Relaxed structures: RbMgSb

Hydrostatic pressure was applied to RbMgSb. The atoms and the lattice relaxed at each pressure.

RbMgSb (P4/nmm), relaxed in LDA (VASP):
{"group": "P4/nmm", "origin": 2, "cell": {"a": 4.79, "c": 8.328}, "sites": [["Mg", "2a", 0.25, 0.75, 0], ["Rb", "2c", 0.25, 0.25, 0.6469], ["Sb", "2c", 0.25, 0.25, 0.195]]}

RbMgSb (P4/nmm), at 0.5 GPa, relaxed in r2SCAN (our DFT code):
{"group": "P4/nmm", "origin": 2, "cell": {"a": 4.862, "c": 8.486}, "sites": [["Mg", "2a", 0.25, 0.75, 0], ["Rb", "2c", 0.25, 0.25, 0.6453], ["Sb", "2c", 0.25, 0.25, 0.1904]]}

RbMgSb (P4/nmm), at 0.5 GPa, relaxed in PBEsol (our DFT code):
{"group": "P4/nmm", "origin": 2, "cell": {"a": 4.819, "c": 8.397}, "sites": [["Mg", "2a", 0.25, 0.75, 0], ["Rb", "2c", 0.25, 0.25, 0.647], ["Sb", "2c", 0.25, 0.25, 0.1943]]}

RbMgSb (P4/nmm), at 0.5 GPa, relaxed in LDA (VASP):
{"group": "P4/nmm", "origin": 2, "cell": {"a": 4.764, "c": 8.263}, "sites": [["Mg", "2a", 0.25, 0.75, 0], ["Rb", "2c", 0.25, 0.25, 0.6455], ["Sb", "2c", 0.25, 0.25, 0.1966]]}

RbMgSb (P4/nmm), at 1 GPa, relaxed in r2SCAN (our DFT code):
{"group": "P4/nmm", "origin": 2, "cell": {"a": 4.836, "c": 8.418}, "sites": [["Mg", "2a", 0.25, 0.75, 0], ["Rb", "2c", 0.25, 0.25, 0.6439], ["Sb", "2c", 0.25, 0.25, 0.1919]]}

RbMgSb (P4/nmm), at 1 GPa, relaxed in PBEsol (our DFT code):
{"group": "P4/nmm", "origin": 2, "cell": {"a": 4.792, "c": 8.33}, "sites": [["Mg", "2a", 0.25, 0.75, 0], ["Rb", "2c", 0.25, 0.25, 0.6456], ["Sb", "2c", 0.25, 0.25, 0.1959]]}

RbMgSb (P4/nmm), at 1 GPa, relaxed in LDA (VASP):
{"group": "P4/nmm", "origin": 2, "cell": {"a": 4.74, "c": 8.209}, "sites": [["Mg", "2a", 0.25, 0.75, 0], ["Rb", "2c", 0.25, 0.25, 0.6444], ["Sb", "2c", 0.25, 0.25, 0.1978]]}

RbMgSb (P4/nmm), at 1.5 GPa, relaxed in r2SCAN (our DFT code):
{"group": "P4/nmm", "origin": 2, "cell": {"a": 4.811, "c": 8.36}, "sites": [["Mg", "2a", 0.25, 0.75, 0], ["Rb", "2c", 0.25, 0.25, 0.6427], ["Sb", "2c", 0.25, 0.25, 0.1931]]}

RbMgSb (P4/nmm), at 1.5 GPa, relaxed in PBEsol (our DFT code):
{"group": "P4/nmm", "origin": 2, "cell": {"a": 4.768, "c": 8.272}, "sites": [["Mg", "2a", 0.25, 0.75, 0], ["Rb", "2c", 0.25, 0.25, 0.6445], ["Sb", "2c", 0.25, 0.25, 0.1972]]}

RbMgSb (P4/nmm), at 1.5 GPa, relaxed in LDA (VASP):
{"group": "P4/nmm", "origin": 2, "cell": {"a": 4.717, "c": 8.162}, "sites": [["Mg", "2a", 0.25, 0.75, 0], ["Rb", "2c", 0.25, 0.25, 0.6435], ["Sb", "2c", 0.25, 0.25, 0.199]]}
